Relaxed structures from a DFT study of Sn on Si's site at the Si core of the basal 30° Shockley partial in SiC (P63mc)

They can include metastable forms and reference structures, such as a clean host or a free molecule. Learned potentials proposed many of the starting structures, and made any amorphous part.

The defect in the dipole's cell (C448Si447Sn, charge +2), relaxed in r2SCAN:
896
Lattice="19.1785 -20.1684 -0.681 18.2296 20.1684 0.7312 0 0 12.3107" pbc="T T T"
C 20.72 -0.31 0.029
Si 11.869 0.265 0.049
Si 17.145 0.312 0.039
Si 20.813 -2.201 0.143
C 15.397 -0.33 0.092
C 17.271 -17.956 0.185
Si 20.838 -17.333 0.191
C 20.887 -15.443 0.245
C 20.895 -5.353 0.245
Si 19.101 -4.729 0.232
C 19.052 -2.832 0.164
C 24.411 -2.793 0.209
Si 15.49 -2.218 0.197
Si 26.18 -2.174 0.232
C 15.554 -15.431 0.281
Si 19.117 -14.807 0.256
C 19.141 -12.913 0.288
C 24.501 -12.929 0.311
Si 15.589 -12.282 0.323
Si 20.926 -12.291 0.289
C 15.592 -10.401 0.324
C 20.931 -10.399 0.301
Si 17.37 -9.77 0.301
Si 22.713 -9.768 0.322
C 17.361 -7.878 0.285
C 22.704 -7.864 0.316
Si 15.581 -7.259 0.299
Si 20.915 -7.247 0.284
C 15.561 -5.374 0.273
Si 13.781 -4.754 0.313
Si 24.463 -4.707 0.284
C 13.742 -2.862 0.278
Si 10.25 -2.317 0.338
C 13.807 -12.897 0.364
C 10.256 -10.388 0.429
C 26.287 -10.408 0.382
Si 12.037 -9.768 0.376
Si 28.071 -9.777 0.446
C 12.033 -7.89 0.357
Si 10.253 -7.281 0.418
Si 26.278 -7.234 0.391
C 10.249 -5.412 0.422
C 26.268 -5.321 0.36
C 28.065 -7.859 0.47
Si 8.479 -4.782 0.496
C 8.487 -2.906 0.535
C 31.683 -5.365 0.591
Si 29.913 -4.731 0.562
Si 5 -2.221 0.648
Si 8.667 0.247 0.591
C 30.029 -2.852 0.744
C 3.221 -2.845 0.662
Si 31.788 -2.202 0.709
C 5.073 -0.328 0.746
C 31.853 -0.292 0.826
Si 3.326 0.312 0.774
Si 35.426 0.322 0.829
Si 30.147 0.416 0.894
C 3.425 2.202 0.87
Si 7.051 2.785 0.936
C 8.848 2.114 0.989
C 30.217 2.276 1.029
Si 33.75 2.852 0.955
C 7.09 4.683 0.994
Si 5.304 5.335 0.961
Si 7.112 7.854 1.038
Si 10.698 5.293 1.121
Si 32.027 5.389 1.068
C 10.691 7.209 1.122
Si 28.502 2.966 1.157
C 28.479 4.811 1.172
C 26.708 7.3 1.238
Si 12.473 7.848 1.204
Si 28.486 7.915 1.176
C 12.465 9.751 1.213
Si 24.925 10.405 1.23
C 24.929 12.282 1.224
Si 12.479 12.908 1.243
C 24.995 2.273 1.337
C 12.498 4.682 1.259
C 23.18 4.759 1.332
Si 16.076 5.349 1.331
Si 26.703 5.432 1.252
C 16.054 7.244 1.285
C 21.384 7.267 1.314
Si 17.827 7.876 1.306
Si 23.15 7.904 1.29
C 17.819 9.765 1.293
C 23.149 9.779 1.269
Si 14.251 10.383 1.26
Si 19.596 10.4 1.294
C 14.257 12.285 1.278
C 19.605 12.293 1.299
Si 17.83 12.913 1.306
Si 23.159 12.911 1.27
C 17.855 14.804 1.335
C 23.175 14.792 1.3
Si 16.086 15.434 1.333
Si 21.412 15.432 1.335
C 14.342 2.189 1.426
C 19.708 2.216 1.438
Si 12.524 2.785 1.356
Si 17.914 2.838 1.434
Si 23.206 2.88 1.389
C 17.866 4.726 1.363
Si 21.397 5.38 1.35
C 16.134 17.333 1.392
Si 17.928 17.962 1.41
Si 19.805 0.323 1.547
Si 25.088 0.398 1.488
C 18.001 19.859 1.49
C 18.062 -0.321 1.582
C 23.377 -0.292 1.556
Si 14.451 0.298 1.604
C 19.932 -17.959 1.715
Si 18.173 -17.326 1.733
C 16.393 -2.845 1.735
C 21.724 -2.82 1.707
Si 18.146 -2.21 1.691
Si 23.486 -2.187 1.71
C 12.664 -0.351 1.697
C 18.216 -15.438 1.789
Si 16.452 -14.8 1.82
Si 21.794 -14.817 1.794
C 21.818 -12.918 1.826
Si 18.254 -12.288 1.832
Si 23.606 -12.299 1.848
C 18.259 -10.401 1.839
Si 20.038 -9.769 1.837
C 14.694 -7.879 1.847
C 20.029 -7.872 1.824
Si 18.246 -7.253 1.817
C 18.224 -5.364 1.782
C 23.576 -5.338 1.822
Si 16.438 -4.738 1.794
Si 21.775 -4.721 1.78
C 27.198 -2.745 1.821
Si 12.827 -2.233 1.809
C 16.471 -12.91 1.853
Si 12.926 -12.267 1.914
C 12.926 -10.395 1.907
C 23.608 -10.401 1.867
Si 14.703 -9.767 1.866
Si 25.391 -9.772 1.912
C 25.383 -7.858 1.919
Si 12.913 -7.262 1.884
Si 23.593 -7.24 1.86
C 12.894 -5.378 1.868
Si 11.113 -4.755 1.944
Si 27.185 -4.689 1.902
Si 9.363 -9.768 1.977
C 9.362 -7.896 1.963
Si 7.589 -7.272 2.023
Si 28.964 -7.245 2.031
C 7.598 -5.399 2.045
C 11.067 -2.831 1.952
C 28.969 -5.337 2.05
Si 5.839 -4.748 2.104
Si 7.666 -2.258 2.116
Si 32.592 -4.729 2.154
C 5.877 -2.856 2.162
C 32.66 -2.825 2.233
Si 2.352 -2.209 2.212
Si 29.037 -2.191 2.16
C 7.827 -0.367 2.195
Si 34.451 -2.204 2.265
C 2.419 -0.314 2.289
Si 0.67 0.319 2.31
Si 6.027 0.286 2.275
C 29.159 -0.268 2.364
C 34.515 -0.304 2.355
Si 32.766 0.338 2.386
C 6.126 2.174 2.442
Si 4.346 2.818 2.426
C 32.847 2.225 2.49
C 4.394 4.711 2.484
Si 9.781 2.725 2.619
Si 31.113 2.89 2.567
C 9.792 4.643 2.624
C 31.128 4.764 2.614
Si 8.001 5.305 2.557
C 8.008 7.218 2.582
C 27.593 2.34 2.715
Si 29.374 5.427 2.697
C 29.375 7.296 2.704
Si 9.793 7.843 2.65
C 9.787 9.751 2.676
Si 11.57 10.384 2.743
Si 27.608 0.544 2.763
C 25.824 4.796 2.812
Si 13.395 5.327 2.8
C 13.376 7.229 2.759
C 24.043 7.286 2.827
Si 15.154 7.863 2.811
Si 25.815 7.913 2.783
C 15.145 9.757 2.806
C 20.486 9.772 2.832
C 25.815 9.78 2.761
Si 16.926 10.392 2.829
Si 22.261 10.406 2.812
C 11.57 12.295 2.767
C 16.934 12.29 2.841
C 22.268 12.292 2.812
Si 15.156 12.91 2.827
Si 20.496 12.916 2.839
C 11.608 2.135 2.898
C 22.355 2.233 2.946
Si 25.819 2.94 2.855
C 15.192 4.713 2.87
C 20.527 4.738 2.901
Si 18.741 5.363 2.895
Si 24.044 5.408 2.856
C 18.721 7.255 2.853
Si 20.491 7.888 2.85
C 15.183 14.805 2.857
C 20.518 14.802 2.868
Si 18.753 15.435 2.884
C 18.797 17.33 2.94
C 17.039 2.206 2.982
Si 15.238 2.824 2.954
Si 20.568 2.852 2.964
C 15.405 -0.334 3.136
C 20.704 -0.311 3.104
C 26.039 -0.267 3.078
Si 17.148 0.311 3.095
Si 22.442 0.341 3.069
C 19.046 -2.834 3.245
Si 20.805 -2.201 3.223
C 17.271 -17.955 3.262
Si 20.84 -17.333 3.266
C 20.888 -15.443 3.322
Si 19.118 -14.807 3.333
C 15.562 -5.375 3.347
C 20.892 -5.355 3.323
Si 19.099 -4.73 3.311
C 13.742 -2.866 3.334
C 24.44 -2.796 3.274
Si 15.489 -2.222 3.261
Si 26.225 -2.169 3.307
Si 11.792 0.255 3.297
C 15.554 -15.43 3.358
C 13.807 -12.897 3.441
C 19.141 -12.913 3.366
C 24.499 -12.927 3.389
Si 15.589 -12.281 3.399
Si 20.927 -12.292 3.366
C 15.592 -10.401 3.399
C 20.931 -10.4 3.378
Si 17.37 -9.77 3.378
Si 22.712 -9.77 3.399
C 12.033 -7.89 3.434
C 17.361 -7.878 3.36
C 22.702 -7.866 3.394
Si 15.582 -7.259 3.376
Si 20.914 -7.249 3.362
C 26.276 -5.311 3.434
Si 13.781 -4.756 3.385
Si 24.469 -4.706 3.359
C 10.256 -10.387 3.506
C 26.286 -10.41 3.459
Si 12.037 -9.768 3.452
Si 28.069 -9.781 3.525
Si 10.253 -7.282 3.486
Si 26.281 -7.229 3.467
C 10.248 -5.414 3.493
C 28.063 -7.866 3.55
Si 8.476 -4.788 3.585
Si 29.891 -4.708 3.618
C 8.475 -2.916 3.646
Si 10.229 -2.315 3.599
C 31.67 -5.347 3.666
C 3.223 -2.844 3.733
C 29.927 -2.791 3.695
Si 5.002 -2.221 3.717
Si 31.752 -2.195 3.762
C 5.083 -0.327 3.79
Si 3.331 0.312 3.83
Si 8.594 0.262 3.841
C 31.834 -0.291 3.901
Si 35.426 0.324 3.905
C 3.428 2.201 3.944
Si 30.107 0.384 3.999
Si 7.037 2.8 4.021
Si 33.75 2.854 4.032
Si 5.3 5.339 4.04
C 8.813 2.137 4.085
C 30.2 2.258 4.1
C 7.082 4.693 4.073
Si 32.026 5.389 4.146
Si 7.111 7.852 4.116
C 10.219 -0.506 4.161
C 28.48 4.808 4.245
Si 10.7 5.293 4.195
C 10.691 7.208 4.198
Si 28.481 2.955 4.254
C 12.504 4.686 4.33
Si 26.705 5.43 4.331
C 26.708 7.3 4.315
Si 12.474 7.847 4.282
Si 28.486 7.915 4.253
C 12.466 9.75 4.291
C 23.15 9.779 4.346
Si 14.249 10.386 4.337
Si 24.925 10.406 4.307
C 24.93 12.284 4.301
Si 12.472 12.917 4.32
Si 23.159 12.912 4.346
C 24.987 2.26 4.414
Si 12.537 2.794 4.427
C 17.865 4.725 4.442
C 23.18 4.757 4.41
Si 16.074 5.348 4.409
Si 21.398 5.379 4.428
C 16.053 7.244 4.362
C 21.384 7.267 4.391
Si 17.827 7.876 4.384
Si 23.15 7.904 4.367
C 17.819 9.765 4.371
Si 19.596 10.4 4.372
C 14.253 12.291 4.356
C 19.605 12.292 4.377
Si 17.83 12.913 4.384
C 17.856 14.804 4.414
C 23.176 14.793 4.373
Si 16.089 15.435 4.411
Si 21.413 15.432 4.41
C 14.359 2.191 4.498
C 19.704 2.216 4.518
Si 17.911 2.836 4.513
Si 23.208 2.876 4.466
C 16.144 17.333 4.473
Si 17.933 17.963 4.49
C 23.346 -0.295 4.615
Si 19.793 0.321 4.626
Si 25.067 0.373 4.566
C 18.002 19.859 4.567
C 18.043 -0.32 4.662
Si 14.537 0.298 4.667
C 19.935 -17.96 4.792
Si 18.174 -17.327 4.81
C 16.38 -2.842 4.814
C 21.727 -2.824 4.777
Si 18.136 -2.21 4.769
Si 23.492 -2.186 4.776
C 12.849 -0.367 4.754
C 18.217 -15.438 4.866
Si 16.453 -14.799 4.897
Si 21.791 -14.813 4.872
C 16.471 -12.909 4.93
C 21.816 -12.916 4.904
Si 18.254 -12.288 4.91
Si 23.606 -12.299 4.926
C 18.258 -10.401 4.916
C 23.608 -10.401 4.945
Si 14.708 -9.772 4.944
Si 20.037 -9.77 4.915
C 14.705 -7.891 4.925
C 20.027 -7.873 4.902
Si 18.243 -7.253 4.894
Si 23.593 -7.241 4.936
C 12.928 -5.417 4.946
C 18.219 -5.364 4.86
C 23.576 -5.341 4.895
Si 16.433 -4.737 4.873
Si 21.775 -4.723 4.855
C 27.19 -2.741 4.904
Si 12.873 -2.26 4.883
Si 12.926 -12.264 4.99
C 12.928 -10.392 4.984
Si 25.391 -9.771 4.989
C 9.365 -7.888 5.041
C 25.384 -7.856 4.994
Si 12.93 -7.282 4.962
Si 11.154 -4.835 5.019
Si 27.184 -4.679 4.982
C 11.168 -3.007 5.021
Si 9.365 -9.764 5.055
Si 7.588 -7.274 5.102
Si 28.964 -7.24 5.104
C 7.59 -5.404 5.126
C 28.97 -5.328 5.118
Si 5.83 -4.754 5.183
Si 32.587 -4.727 5.227
C 5.844 -2.869 5.241
Si 7.603 -2.25 5.199
Si 29.017 -2.159 5.209
C 32.64 -2.825 5.288
Si 2.361 -2.209 5.289
Si 34.443 -2.203 5.331
C 7.615 -0.358 5.295
C 2.439 -0.313 5.365
C 34.518 -0.305 5.424
Si 0.679 0.318 5.386
Si 5.93 0.303 5.367
C 29.144 -0.255 5.484
Si 32.772 0.337 5.456
C 6.101 2.187 5.523
Si 4.335 2.83 5.507
C 32.847 2.224 5.562
Si 31.107 2.879 5.638
C 4.388 4.719 5.563
Si 8.003 5.305 5.634
Si 9.8 2.738 5.687
C 9.798 4.65 5.701
C 31.127 4.759 5.687
C 8.008 7.217 5.66
Si 9.794 7.841 5.728
C 27.585 2.377 5.787
Si 29.376 5.432 5.768
C 13.375 7.226 5.838
C 29.377 7.3 5.779
C 9.788 9.748 5.753
C 25.816 9.783 5.839
Si 11.57 10.385 5.82
C 11.569 12.297 5.844
C 10.245 -0.515 5.9
Si 25.828 2.941 5.919
C 25.82 4.802 5.888
Si 13.393 5.323 5.881
Si 24.045 5.409 5.933
C 18.722 7.255 5.93
C 24.042 7.288 5.904
Si 15.154 7.863 5.889
Si 20.492 7.888 5.928
Si 25.815 7.914 5.86
C 15.144 9.757 5.883
C 20.487 9.771 5.909
Si 16.926 10.393 5.906
Si 22.262 10.406 5.89
C 16.933 12.29 5.918
C 22.27 12.293 5.889
Si 15.155 12.912 5.904
Si 20.498 12.916 5.916
C 15.181 14.807 5.933
C 20.521 14.802 5.945
C 11.639 2.153 5.957
C 22.357 2.23 6.025
Si 15.234 2.822 6.035
Si 20.571 2.851 6.042
C 15.191 4.711 5.951
C 20.528 4.737 5.979
Si 18.743 5.362 5.972
Si 18.756 15.436 5.961
C 18.806 17.331 6.017
C 25.944 -0.288 6.086
Si 22.441 0.337 6.139
Si 27.58 0.558 6.141
C 17.037 2.206 6.065
C 15.398 -0.33 6.248
C 20.703 -0.313 6.181
Si 11.869 0.265 6.204
Si 17.145 0.312 6.194
C 17.272 -17.955 6.337
Si 20.838 -17.333 6.346
C 19.045 -2.835 6.317
C 24.424 -2.805 6.347
Si 20.804 -2.204 6.294
C 15.554 -15.43 6.434
C 20.887 -15.443 6.401
Si 19.117 -14.808 6.411
C 19.14 -12.913 6.444
Si 20.926 -12.292 6.444
C 17.361 -7.878 6.44
Si 20.914 -7.249 6.439
C 15.561 -5.374 6.429
C 20.891 -5.357 6.399
Si 19.098 -4.731 6.387
Si 24.465 -4.709 6.434
C 13.742 -2.862 6.433
Si 15.489 -2.219 6.352
Si 26.198 -2.155 6.363
C 13.807 -12.895 6.517
C 24.501 -12.93 6.467
Si 15.589 -12.281 6.478
C 15.593 -10.4 6.48
C 20.93 -10.4 6.456
C 26.286 -10.412 6.536
Si 12.037 -9.767 6.532
Si 17.37 -9.77 6.457
Si 22.711 -9.77 6.477
C 12.033 -7.889 6.512
C 22.701 -7.867 6.47
Si 15.582 -7.258 6.455
Si 26.28 -7.229 6.542
C 26.274 -5.31 6.51
Si 13.78 -4.754 6.468
Si 10.25 -2.317 6.493
C 10.257 -10.387 6.584
Si 28.069 -9.781 6.601
C 28.063 -7.867 6.623
Si 10.253 -7.281 6.574
C 10.249 -5.412 6.578
C 31.674 -5.351 6.742
Si 8.479 -4.782 6.651
Si 29.895 -4.712 6.68
C 8.487 -2.906 6.691
C 29.939 -2.802 6.715
Si 8.667 0.247 6.747
C 3.222 -2.844 6.818
Si 5.001 -2.221 6.804
Si 31.763 -2.198 6.827
C 5.073 -0.328 6.902
Si 3.326 0.312 6.929
C 31.876 -0.297 6.974
Si 35.426 0.324 6.979
Si 30.15 0.355 7.049
C 3.425 2.202 7.025
C 8.848 2.114 7.144
Si 7.051 2.785 7.092
Si 33.75 2.853 7.106
C 7.09 4.682 7.149
Si 5.304 5.334 7.117
C 30.204 2.25 7.173
Si 32.027 5.391 7.218
Si 7.112 7.852 7.193
Si 28.487 2.984 7.302
C 28.49 4.832 7.322
Si 10.698 5.293 7.277
C 10.691 7.208 7.277
Si 28.487 7.915 7.33
C 12.499 4.682 7.415
Si 26.709 5.432 7.403
C 16.054 7.244 7.439
C 26.708 7.302 7.392
Si 12.473 7.848 7.36
Si 23.151 7.903 7.445
C 12.466 9.75 7.368
C 17.819 9.765 7.448
C 23.15 9.778 7.424
Si 14.25 10.385 7.415
Si 19.597 10.4 7.449
Si 24.925 10.405 7.386
C 14.254 12.289 7.433
C 24.929 12.283 7.38
Si 12.474 12.915 7.397
Si 23.159 12.911 7.426
C 24.998 2.254 7.49
Si 12.524 2.784 7.511
Si 23.217 2.872 7.542
C 17.867 4.725 7.519
C 23.182 4.755 7.487
Si 16.076 5.349 7.486
Si 21.4 5.377 7.505
C 21.384 7.266 7.469
Si 17.827 7.876 7.461
C 19.605 12.292 7.454
Si 17.83 12.913 7.461
C 17.857 14.804 7.489
C 23.175 14.792 7.455
Si 16.089 15.435 7.486
Si 21.413 15.432 7.49
C 16.144 17.333 7.54
Si 25.062 0.36 7.623
C 14.342 2.189 7.582
C 19.708 2.215 7.596
Si 17.915 2.838 7.59
Si 17.933 17.963 7.563
C 18.002 19.859 7.641
C 18.063 -0.322 7.741
C 23.343 -0.3 7.705
Si 19.805 0.322 7.705
Si 18.146 -2.211 7.847
Si 23.475 -2.192 7.845
Si 14.452 0.298 7.76
C 19.931 -17.96 7.87
Si 18.172 -17.327 7.888
C 18.215 -15.439 7.944
Si 21.794 -14.817 7.949
C 18.223 -5.364 7.938
Si 21.772 -4.725 7.931
C 16.393 -2.846 7.891
C 21.715 -2.826 7.851
C 12.665 -0.351 7.852
Si 16.452 -14.8 7.974
C 16.471 -12.91 8.008
C 21.818 -12.918 7.981
Si 18.254 -12.288 7.988
Si 23.606 -12.3 8.003
C 18.259 -10.401 7.994
C 23.607 -10.402 8.022
Si 14.704 -9.766 8.022
Si 20.038 -9.77 7.993
C 14.694 -7.878 8.003
C 20.029 -7.873 7.98
Si 12.913 -7.262 8.039
Si 18.246 -7.253 7.973
Si 23.592 -7.243 8.013
C 12.894 -5.378 8.024
C 23.572 -5.344 7.971
Si 16.438 -4.738 7.95
C 27.2 -2.728 7.972
Si 12.828 -2.233 7.965
Si 12.927 -12.264 8.068
C 12.928 -10.393 8.062
Si 9.364 -9.769 8.132
Si 25.391 -9.773 8.064
C 9.363 -7.897 8.118
C 25.382 -7.862 8.067
Si 11.113 -4.755 8.1
Si 27.187 -4.678 8.052
C 11.067 -2.831 8.107
Si 7.589 -7.272 8.178
Si 28.963 -7.245 8.175
C 7.598 -5.399 8.201
C 28.97 -5.341 8.182
Si 29.062 -2.179 8.24
Si 5.839 -4.748 8.26
Si 32.594 -4.733 8.302
C 5.877 -2.856 8.318
Si 7.666 -2.258 8.272
C 32.664 -2.829 8.352
Si 2.351 -2.209 8.367
Si 34.453 -2.204 8.403
C 7.827 -0.367 8.35
C 2.418 -0.314 8.444
Si 6.026 0.286 8.431
C 34.527 -0.306 8.506
Si 0.668 0.319 8.465
Si 32.78 0.334 8.534
Si 27.64 0.548 8.523
C 29.277 -0.296 8.593
C 6.125 2.173 8.598
C 32.852 2.224 8.638
Si 4.345 2.818 8.582
C 4.394 4.711 8.64
Si 31.115 2.892 8.7
Si 8.001 5.305 8.713
C 8.008 7.218 8.738
Si 9.781 2.725 8.774
C 9.792 4.643 8.78
C 31.131 4.768 8.76
Si 29.378 5.436 8.846
Si 9.793 7.843 8.806
C 9.787 9.751 8.831
C 27.623 2.37 8.869
C 13.376 7.229 8.915
C 29.377 7.303 8.861
Si 25.815 7.913 8.937
C 25.815 9.781 8.917
Si 11.57 10.383 8.897
C 11.57 12.293 8.921
Si 25.852 2.933 8.989
C 15.192 4.712 9.025
C 25.829 4.796 8.962
Si 13.395 5.327 8.956
Si 24.05 5.406 9.008
C 18.722 7.255 9.008
C 24.043 7.285 8.982
Si 15.155 7.863 8.966
Si 20.492 7.888 9.005
C 15.146 9.756 8.96
C 20.487 9.771 8.987
Si 16.927 10.392 8.983
Si 22.261 10.406 8.967
C 16.935 12.289 8.995
C 22.269 12.292 8.967
Si 15.158 12.909 8.981
Si 20.497 12.916 8.994
C 15.186 14.803 9.009
C 20.518 14.802 9.023
Si 18.753 15.435 9.039
C 11.608 2.135 9.053
C 17.04 2.206 9.138
C 22.361 2.23 9.102
Si 15.238 2.823 9.11
Si 20.572 2.85 9.119
C 20.529 4.736 9.057
Si 18.743 5.362 9.05
C 18.797 17.33 9.095
C 26.062 -0.252 9.191
Si 22.451 0.339 9.224
C 15.406 -0.334 9.293
C 20.711 -0.312 9.269
Si 17.15 0.311 9.253
C 17.271 -17.957 9.418
Si 20.839 -17.333 9.422
C 19.049 -2.834 9.4
C 24.41 -2.797 9.404
Si 15.49 -2.222 9.417
Si 20.808 -2.203 9.376
Si 26.178 -2.15 9.417
C 15.554 -15.431 9.513
C 20.888 -15.443 9.478
Si 19.117 -14.808 9.488
C 19.14 -12.914 9.521
C 24.499 -12.927 9.544
Si 20.926 -12.292 9.522
C 20.931 -10.4 9.534
Si 17.37 -9.77 9.534
C 17.361 -7.878 9.517
C 22.703 -7.866 9.55
Si 15.582 -7.259 9.532
Si 20.915 -7.248 9.518
C 15.562 -5.375 9.504
C 20.893 -5.354 9.479
Si 13.782 -4.756 9.541
Si 19.1 -4.73 9.466
Si 24.463 -4.706 9.503
C 13.743 -2.866 9.49
Si 11.792 0.255 9.453
C 13.807 -12.896 9.596
Si 15.589 -12.281 9.555
C 15.592 -10.401 9.554
C 26.287 -10.409 9.614
Si 12.037 -9.768 9.608
Si 22.712 -9.769 9.555
C 12.033 -7.89 9.59
Si 10.253 -7.282 9.642
Si 26.278 -7.236 9.613
C 10.248 -5.414 9.648
C 26.267 -5.327 9.572
C 10.257 -10.386 9.663
Si 28.071 -9.778 9.68
C 28.065 -7.86 9.703
Si 8.477 -4.788 9.74
Si 29.915 -4.748 9.733
C 30.029 -2.88 9.667
C 31.688 -5.373 9.817
C 8.475 -2.916 9.801
Si 10.229 -2.315 9.754
C 3.221 -2.844 9.889
Si 5.001 -2.221 9.873
Si 31.785 -2.204 9.884
C 5.082 -0.327 9.945
Si 3.33 0.311 9.986
Si 8.594 0.262 9.996
C 31.876 -0.297 10.064
Si 35.427 0.322 10.062
Si 30.166 0.407 10.096
C 3.427 2.201 10.1
C 8.812 2.137 10.24
C 30.229 2.278 10.24
Si 7.037 2.8 10.177
Si 33.75 2.852 10.185
C 7.082 4.693 10.229
Si 5.3 5.34 10.195
C 10.219 -0.506 10.316
Si 32.027 5.389 10.296
Si 7.111 7.853 10.271
Si 28.507 2.966 10.362
C 28.488 4.817 10.403
Si 10.7 5.293 10.351
C 10.691 7.208 10.353
Si 12.474 7.848 10.437
Si 28.487 7.915 10.409
C 12.466 9.75 10.446
C 12.504 4.686 10.486
Si 26.709 5.431 10.479
C 16.053 7.243 10.517
C 21.384 7.267 10.546
C 26.709 7.3 10.47
Si 17.827 7.876 10.539
Si 23.151 7.904 10.521
C 17.819 9.764 10.526
C 23.15 9.779 10.501
Si 14.252 10.382 10.492
Si 19.596 10.4 10.526
Si 24.925 10.405 10.463
C 14.259 12.282 10.511
C 19.605 12.292 10.532
C 24.93 12.284 10.456
Si 12.482 12.904 10.474
Si 17.83 12.913 10.539
Si 23.159 12.912 10.501
C 23.175 14.793 10.528
C 25.004 2.273 10.564
Si 12.537 2.795 10.583
Si 23.214 2.878 10.617
C 17.866 4.724 10.597
C 23.183 4.758 10.564
Si 16.075 5.347 10.564
Si 21.399 5.379 10.582
C 17.855 14.804 10.569
Si 16.087 15.434 10.565
Si 21.412 15.432 10.565
C 16.136 17.333 10.624
Si 17.928 17.962 10.645
Si 25.112 0.397 10.676
C 14.359 2.191 10.654
C 19.707 2.215 10.673
Si 17.913 2.836 10.668
C 18.002 19.858 10.724
C 18.047 -0.32 10.821
C 23.392 -0.292 10.786
Si 14.537 0.298 10.822
Si 19.799 0.322 10.785
C 19.934 -17.961 10.948
C 21.731 -2.819 10.934
Si 18.14 -2.209 10.926
Si 23.496 -2.188 10.927
C 12.848 -0.366 10.909
Si 18.173 -17.328 10.966
C 18.216 -15.439 11.022
Si 21.791 -14.813 11.028
C 18.221 -5.363 11.016
Si 16.434 -4.736 11.029
Si 21.777 -4.721 11.01
C 16.383 -2.842 10.97
C 26.992 -2.801 11.021
Si 12.873 -2.26 11.039
Si 16.452 -14.8 11.053
C 16.47 -12.91 11.086
C 21.816 -12.915 11.059
Si 12.926 -12.266 11.147
Si 18.254 -12.288 11.065
Si 23.606 -12.299 11.082
C 12.927 -10.394 11.14
C 18.259 -10.401 11.072
C 23.608 -10.4 11.101
Si 14.708 -9.773 11.1
Si 20.038 -9.769 11.07
Si 25.391 -9.771 11.144
C 14.705 -7.892 11.08
C 20.028 -7.872 11.058
C 25.384 -7.856 11.148
Si 12.93 -7.282 11.117
Si 18.244 -7.252 11.05
Si 23.594 -7.239 11.091
C 12.928 -5.417 11.101
C 23.579 -5.336 11.051
Si 27.143 -4.707 11.123
Si 9.365 -9.764 11.21
C 9.365 -7.888 11.197
Si 11.154 -4.835 11.174
C 11.168 -3.007 11.177
Si 7.588 -7.274 11.258
Si 28.965 -7.229 11.26
C 7.59 -5.404 11.281
C 28.971 -5.299 11.271
Si 5.829 -4.754 11.338
Sn 28.997 -2.184 11.346
Si 32.587 -4.736 11.382
C 5.844 -2.869 11.397
C 32.631 -2.83 11.447
Si 7.603 -2.25 11.354
Si 2.358 -2.209 11.445
Si 34.439 -2.206 11.489
C 7.615 -0.358 11.45
C 2.438 -0.314 11.521
Si 0.678 0.317 11.543
Si 5.929 0.303 11.522
C 34.523 -0.308 11.59
C 29.209 -0.087 11.625
Si 32.78 0.333 11.614
C 6.101 2.188 11.678
C 32.852 2.222 11.721
Si 4.335 2.83 11.662
C 4.388 4.719 11.718
Si 9.8 2.738 11.842
Si 31.119 2.89 11.783
C 31.13 4.764 11.845
Si 8.003 5.306 11.789
C 8.008 7.218 11.815
Si 27.607 0.605 11.931
C 27.587 2.387 11.941
C 9.797 4.651 11.856
Si 29.376 5.429 11.924
C 29.375 7.297 11.939
Si 9.793 7.842 11.883
C 9.787 9.75 11.909
C 25.82 4.809 12.043
Si 13.393 5.323 12.036
C 13.375 7.226 11.994
Si 15.154 7.861 12.044
Si 25.815 7.914 12.014
C 15.146 9.754 12.039
C 25.816 9.782 11.994
Si 11.569 10.385 11.975
Si 22.261 10.407 12.044
C 11.569 12.298 11.999
C 22.27 12.293 12.045
C 10.245 -0.515 12.055
C 11.639 2.153 12.113
Si 25.816 2.959 12.076
C 15.191 4.712 12.106
C 20.529 4.737 12.133
Si 18.743 5.362 12.127
Si 24.042 5.414 12.086
C 18.722 7.255 12.085
C 24.041 7.289 12.059
Si 20.492 7.888 12.083
C 20.487 9.772 12.064
Si 16.927 10.392 12.062
C 16.934 12.289 12.073
Si 15.157 12.908 12.059
Si 20.497 12.916 12.072
C 15.182 14.804 12.089
C 20.52 14.803 12.101
Si 18.754 15.435 12.117
C 17.037 2.206 12.219
C 22.364 2.232 12.178
Si 15.234 2.823 12.19
Si 20.572 2.851 12.196
C 18.8 17.331 12.173
C 26.069 -0.256 12.318
Si 22.462 0.342 12.298
